Relaxed structures from a DFT study of Bi on Si's site next to Zn on Si's site in Si (Fd-3m)

They can include metastable forms and reference structures, such as a clean host or a free molecule. Learned potentials proposed many of the starting structures, and made any amorphous part.

A periodic cell (BiSi214Zn, net moment 1 μB), relaxed in HSE06:
216
Lattice="16.3327 0 0 0 0 16.3327 0 -16.3327 0" pbc="T T T"
Si 0.679 -15.648 0.679
Si 6.125 -15.647 0.679
Si 11.561 -15.647 0.67
Si 3.405 -12.926 0.678
Si 8.846 -12.927 0.681
Si 14.289 -12.928 0.675
Si 0.679 -10.198 0.667
Si 6.125 -10.206 0.683
Si 11.568 -10.207 0.68
Si 3.405 -7.488 0.681
Si 8.845 -7.484 0.682
Si 14.287 -7.487 0.679
Si 0.678 -4.767 0.677
Si 6.123 -4.762 0.686
Si 11.565 -4.765 0.681
Si 3.401 -2.038 0.68
Si 8.847 -2.041 0.68
Si 14.286 -2.042 0.677
Si 4.763 -14.288 2.04
Si 10.208 -14.287 2.039
Si 15.649 -14.285 2.036
Si 7.484 -11.568 2.043
Si 12.929 -11.569 2.039
Si 2.044 -11.544 2.016
Si 15.648 -8.853 2.033
Si 4.764 -8.845 2.046
Si 10.206 -8.846 2.041
Si 2.038 -6.13 2.036
Si 7.482 -6.123 2.045
Si 12.926 -6.126 2.039
Si 4.759 -3.396 2.046
Si 10.198 -3.404 2.038
Si 15.649 -3.405 2.035
Si 2.041 -0.676 2.039
Si 7.495 -0.672 2.032
Si 12.911 -0.679 2.021
Si 14.262 -15.652 3.372
Si 3.392 -15.637 3.399
Si 8.849 -15.647 3.402
Si 0.681 -12.89 3.361
Si 6.124 -12.929 3.404
Si 11.568 -12.927 3.4
Si 3.405 -10.209 3.402
Si 8.844 -10.206 3.402
Si 14.288 -10.207 3.4
Si 0.681 -7.502 3.389
Si 6.122 -7.481 3.405
Si 11.565 -7.484 3.401
Si 3.398 -4.768 3.397
Si 8.841 -4.762 3.404
Si 14.288 -4.766 3.397
Si 0.669 -2.034 3.39
Si 6.14 -2.036 3.387
Si 11.554 -2.039 3.387
Si 2.014 -14.245 4.717
Si 15.646 -6.15 4.74
Si 12.905 -3.406 4.74
Si 4.784 -0.659 4.743
Si 15.617 -0.67 4.72
Si 7.488 -14.288 4.763
Si 12.928 -14.289 4.759
Si 4.759 -11.575 4.768
Si 10.207 -11.567 4.76
Si 15.65 -11.567 4.757
Si 2.041 -8.851 4.762
Si 7.481 -8.845 4.763
Si 12.926 -8.848 4.759
Si 4.758 -6.12 4.77
Si 10.201 -6.125 4.762
Si 2.022 -3.402 4.754
Si 7.482 -3.396 4.768
Si 10.206 -0.679 4.761
Si 0.631 -15.606 6.004
Si 3.494 -2.111 6.037
Si 11.568 -15.65 6.122
Si 6.13 -15.637 6.135
Si 3.401 -12.944 6.126
Si 8.85 -12.926 6.122
Si 14.284 -12.925 6.123
Si 0.681 -10.213 6.122
Si 6.125 -10.209 6.122
Si 11.565 -10.205 6.121
Si 3.401 -7.489 6.126
Si 8.846 -7.489 6.122
Si 14.287 -7.494 6.123
Si 0.675 -4.799 6.097
Si 6.132 -4.77 6.129
Si 11.562 -4.767 6.122
Si 8.848 -2.038 6.126
Si 14.258 -2.038 6.085
Zn 2.28 -0.352 7.244
Si 15.519 -3.527 7.388
Si 10.208 -14.289 7.484
Si 15.658 -14.292 7.458
Si 4.811 -14.246 7.512
Si 2.046 -11.574 7.481
Si 12.924 -11.563 7.48
Si 7.511 -11.545 7.483
Si 4.765 -8.851 7.486
Si 15.652 -8.853 7.482
Si 10.206 -8.847 7.483
Si 12.903 -6.153 7.482
Si 2.038 -6.131 7.489
Si 7.492 -6.131 7.49
Si 4.776 -3.404 7.506
Si 10.205 -3.405 7.484
Si 7.489 -0.676 7.486
Si 12.924 -0.684 7.484
Bi 0.786 -1.968 8.741
Si 8.849 -15.648 8.849
Si 14.272 -15.625 8.831
Si 0.692 -12.948 8.834
Si 6.166 -12.89 8.846
Si 11.561 -12.919 8.842
Si 3.405 -10.213 8.846
Si 8.86 -10.198 8.848
Si 14.295 -10.215 8.845
Si 0.68 -7.496 8.847
Si 6.139 -7.502 8.847
Si 11.558 -7.503 8.849
Si 8.851 -4.768 8.849
Si 11.562 -2.041 8.846
Si 3.526 -15.608 8.894
Si 3.431 -4.8 8.853
Si 14.244 -4.809 8.856
Si 6.138 -2.036 8.858
Si 2.068 -14.294 10.199
Si 7.491 -14.286 10.211
Si 12.917 -14.276 10.204
Si 4.77 -11.568 10.209
Si 10.208 -11.564 10.209
Si 15.662 -11.582 10.198
Si 2.045 -8.853 10.208
Si 7.494 -8.853 10.212
Si 12.933 -8.854 10.206
Si 4.787 -6.15 10.214
Si 10.209 -6.131 10.21
Si 15.653 -6.136 10.207
Si 7.493 -3.406 10.211
Si 12.918 -3.404 10.208
Si 4.807 -0.671 10.243
Si 10.206 -0.679 10.209
Si 2.139 -3.527 10.34
Si 15.537 -0.589 10.322
Si 6.155 -15.652 11.597
Si 11.569 -15.651 11.568
Si 0.696 -15.626 11.587
Si 3.404 -12.926 11.574
Si 8.852 -12.928 11.57
Si 14.295 -12.93 11.564
Si 0.682 -10.215 11.565
Si 6.127 -10.208 11.572
Si 11.572 -10.209 11.569
Si 3.405 -7.494 11.573
Si 8.848 -7.488 11.572
Si 14.29 -7.492 11.57
Si 0.671 -4.809 11.615
Si 6.131 -4.766 11.572
Si 11.566 -4.768 11.573
Si 14.252 -2.054 11.607
Si 3.442 -2.038 11.602
Si 8.851 -2.042 11.574
Si 4.768 -14.29 12.931
Si 10.211 -14.288 12.931
Si 15.656 -14.276 12.943
Si 2.047 -11.564 12.934
Si 7.488 -11.569 12.93
Si 12.933 -11.57 12.927
Si 15.654 -8.854 12.927
Si 4.768 -8.848 12.934
Si 10.21 -8.848 12.931
Si 7.489 -6.127 12.934
Si 12.93 -6.128 12.93
Si 10.207 -3.405 12.934
Si 15.652 -3.404 12.942
Si 2.043 -0.685 12.935
Si 7.507 -0.679 12.949
Si 2.045 -6.152 12.957
Si 4.787 -3.407 12.955
Si 12.906 -0.679 12.953
Si 3.405 -15.65 14.291
Si 14.292 -15.651 14.291
Si 8.857 -15.647 14.299
Si 0.685 -12.919 14.298
Si 6.127 -12.927 14.292
Si 11.571 -12.928 14.288
Si 3.406 -10.205 14.295
Si 8.847 -10.208 14.292
Si 14.29 -10.209 14.288
Si 0.679 -7.502 14.302
Si 6.126 -7.485 14.295
Si 11.568 -7.487 14.292
Si 3.405 -4.767 14.298
Si 8.846 -4.765 14.295
Si 14.287 -4.768 14.294
Si 0.682 -2.041 14.298
Si 6.14 -2.039 14.306
Si 11.555 -2.044 14.306
Si 12.929 -14.288 15.649
Si 2.043 -14.289 15.652
Si 7.487 -14.288 15.652
Si 4.767 -11.567 15.652
Si 10.208 -11.569 15.651
Si 15.651 -11.564 15.652
Si 2.044 -8.847 15.653
Si 7.486 -8.846 15.654
Si 12.929 -8.848 15.65
Si 4.765 -6.126 15.658
Si 10.207 -6.126 15.653
Si 15.651 -6.13 15.651
Si 2.043 -3.405 15.655
Si 7.489 -3.404 15.662
Si 12.926 -3.405 15.654
Si 4.766 -0.679 15.654
Si 10.202 -0.678 15.658
Si 15.651 -0.679 15.654

A periodic cell (BiSi214Zn, charge -1), relaxed in HSE06:
216
Lattice="16.3327 0 0 0 0 16.3327 0 -16.3327 0" pbc="T T T"
Si 0.682 -15.652 0.685
Si 6.125 -15.65 0.683
Si 11.562 -15.649 0.675
Si 3.406 -12.931 0.683
Si 8.846 -12.93 0.682
Si 14.291 -12.93 0.681
Si 0.682 -10.199 0.67
Si 6.126 -10.21 0.682
Si 11.569 -10.209 0.68
Si 3.407 -7.494 0.675
Si 8.847 -7.486 0.68
Si 14.291 -7.486 0.679
Si 0.681 -4.765 0.681
Si 6.126 -4.765 0.68
Si 11.57 -4.765 0.679
Si 3.404 -2.041 0.685
Si 8.857 -2.042 0.67
Si 14.291 -2.042 0.681
Si 10.206 -14.29 2.043
Si 15.651 -14.288 2.042
Si 7.483 -11.573 2.044
Si 12.93 -11.57 2.042
Si 2.043 -11.549 2.021
Si 15.651 -8.853 2.035
Si 4.766 -8.85 2.043
Si 10.208 -8.848 2.041
Si 2.046 -6.139 2.027
Si 7.486 -6.126 2.041
Si 12.931 -6.125 2.039
Si 4.768 -3.404 2.042
Si 10.203 -3.405 2.035
Si 15.658 -3.398 2.045
Si 2.044 -0.679 2.048
Si 7.506 -0.68 2.021
Si 12.917 -0.677 2.027
Si 4.757 -14.299 2.051
Si 3.399 -15.657 3.421
Si 14.275 -15.658 3.386
Si 8.845 -15.65 3.403
Si 0.688 -12.9 3.372
Si 6.121 -12.935 3.406
Si 11.569 -12.931 3.402
Si 3.406 -10.211 3.403
Si 8.846 -10.21 3.401
Si 14.291 -10.209 3.401
Si 0.684 -7.5 3.388
Si 6.125 -7.487 3.402
Si 11.57 -7.486 3.4
Si 3.397 -4.781 3.386
Si 8.847 -4.765 3.401
Si 14.292 -4.764 3.398
Si 0.684 -2.04 3.411
Si 6.155 -2.035 3.372
Si 11.556 -2.039 3.388
Si 2.009 -14.264 4.735
Si 15.653 -6.145 4.743
Si 2.066 -3.413 4.745
Si 12.911 -3.403 4.743
Si 4.792 -0.714 4.735
Si 15.643 -0.658 4.745
Si 7.477 -14.299 4.77
Si 12.932 -14.29 4.762
Si 4.757 -11.579 4.77
Si 10.206 -11.572 4.761
Si 15.651 -11.571 4.759
Si 2.043 -8.85 4.762
Si 7.484 -8.85 4.761
Si 12.928 -8.849 4.759
Si 4.766 -6.124 4.762
Si 10.207 -6.128 4.759
Si 7.485 -3.404 4.759
Si 10.205 -0.68 4.762
Si 6.106 -15.657 6.128
Si 11.569 -15.651 6.123
Si 0.637 -15.598 6.069
Si 3.399 -12.949 6.128
Si 8.845 -12.931 6.121
Si 14.275 -12.914 6.13
Si 0.682 -10.213 6.123
Si 6.125 -10.211 6.121
Si 11.562 -10.203 6.121
Si 3.404 -7.487 6.123
Si 8.853 -7.494 6.121
Si 14.29 -7.491 6.121
Si 0.688 -4.789 6.087
Si 6.142 -4.781 6.13
Si 11.564 -4.765 6.121
Si 3.458 -2.086 6.07
Si 8.843 -2.041 6.123
Si 14.267 -2.035 6.087
Zn 2.324 -0.399 7.203
Si 15.536 -3.519 7.39
Si 4.792 -14.264 7.518
Si 10.205 -14.291 7.485
Si 15.643 -14.274 7.462
Si 2.044 -11.576 7.483
Si 12.917 -11.556 7.481
Si 7.506 -11.55 7.485
Si 4.765 -8.85 7.485
Si 15.652 -8.852 7.483
Si 10.207 -8.849 7.482
Si 2.041 -6.126 7.486
Si 7.5 -6.139 7.481
Si 12.906 -6.149 7.481
Si 4.782 -3.413 7.462
Si 10.204 -3.403 7.483
Si 7.479 -0.679 7.483
Si 12.93 -0.682 7.486
Bi 0.788 -1.935 8.739
Si 8.843 -15.652 8.845
Si 14.267 -15.615 8.839
Si 0.684 -12.94 8.844
Si 6.155 -12.9 8.839
Si 11.556 -12.916 8.844
Si 3.404 -10.213 8.845
Si 8.857 -10.199 8.846
Si 14.291 -10.21 8.846
Si 0.684 -7.492 8.844
Si 6.14 -7.5 8.844
Si 11.557 -7.499 8.847
Si 3.44 -4.788 8.839
Si 8.846 -4.765 8.846
Si 14.253 -4.803 8.85
Si 6.116 -2.04 8.844
Si 11.563 -2.04 8.844
Si 3.458 -15.598 8.89
Si 2.066 -14.274 10.217
Si 7.485 -14.288 10.208
Si 12.91 -14.272 10.207
Si 4.768 -11.571 10.209
Si 10.203 -11.563 10.209
Si 15.658 -11.573 10.202
Si 2.045 -8.852 10.207
Si 7.493 -8.853 10.209
Si 12.93 -8.849 10.207
Si 4.784 -6.145 10.207
Si 10.207 -6.125 10.207
Si 15.655 -6.133 10.205
Si 7.483 -3.398 10.202
Si 12.923 -3.401 10.205
Si 4.782 -0.658 10.217
Si 10.204 -0.678 10.207
Si 2.137 -3.519 10.323
Si 15.536 -0.586 10.324
Si 6.141 -15.658 11.585
Si 0.688 -15.615 11.593
Si 11.564 -15.649 11.569
Si 3.397 -12.914 11.585
Si 8.847 -12.93 11.569
Si 14.292 -12.927 11.568
Si 0.681 -10.21 11.569
Si 6.126 -10.209 11.569
Si 11.57 -10.208 11.569
Si 3.407 -7.491 11.569
Si 8.848 -7.486 11.569
Si 14.291 -7.488 11.569
Si 0.677 -4.803 11.607
Si 6.129 -4.764 11.568
Si 11.568 -4.765 11.569
Si 3.44 -2.035 11.593
Si 8.846 -2.042 11.569
Si 14.252 -2.046 11.607
Si 4.766 -14.29 12.928
Si 10.207 -14.288 12.932
Si 15.653 -14.272 12.949
Si 2.046 -11.556 12.943
Si 7.486 -11.57 12.93
Si 12.931 -11.568 12.929
Si 4.768 -8.849 12.932
Si 10.209 -8.847 12.93
Si 15.653 -8.849 12.93
Si 7.488 -6.125 12.929
Si 12.931 -6.124 12.929
Si 4.784 -3.402 12.949
Si 10.207 -3.403 12.93
Si 15.655 -3.401 12.937
Si 2.041 -0.682 12.93
Si 7.5 -0.677 12.943
Si 2.046 -6.149 12.953
Si 12.906 -0.677 12.954
Si 3.404 -15.651 14.291
Si 8.853 -15.649 14.298
Si 14.29 -15.649 14.296
Si 0.684 -12.916 14.304
Si 6.125 -12.931 14.291
Si 11.57 -12.928 14.29
Si 3.407 -10.203 14.298
Si 8.847 -10.209 14.291
Si 14.291 -10.208 14.29
Si 0.681 -7.498 14.302
Si 6.128 -7.486 14.29
Si 11.57 -7.486 14.29
Si 3.407 -4.765 14.295
Si 8.848 -4.765 14.29
Si 14.291 -4.765 14.292
Si 0.684 -2.04 14.297
Si 6.14 -2.039 14.304
Si 11.557 -2.042 14.303
Si 2.043 -14.291 15.655
Si 7.484 -14.29 15.654
Si 12.928 -14.288 15.653
Si 4.766 -11.572 15.654
Si 10.208 -11.57 15.652
Si 15.651 -11.563 15.657
Si 2.045 -8.849 15.653
Si 7.486 -8.848 15.652
Si 12.93 -8.847 15.651
Si 4.768 -6.128 15.653
Si 10.209 -6.126 15.651
Si 15.653 -6.126 15.653
Si 2.045 -3.403 15.656
Si 7.493 -3.405 15.657
Si 12.93 -3.403 15.653
Si 4.765 -0.68 15.654
Si 10.207 -0.678 15.653
Si 15.652 -0.678 15.656
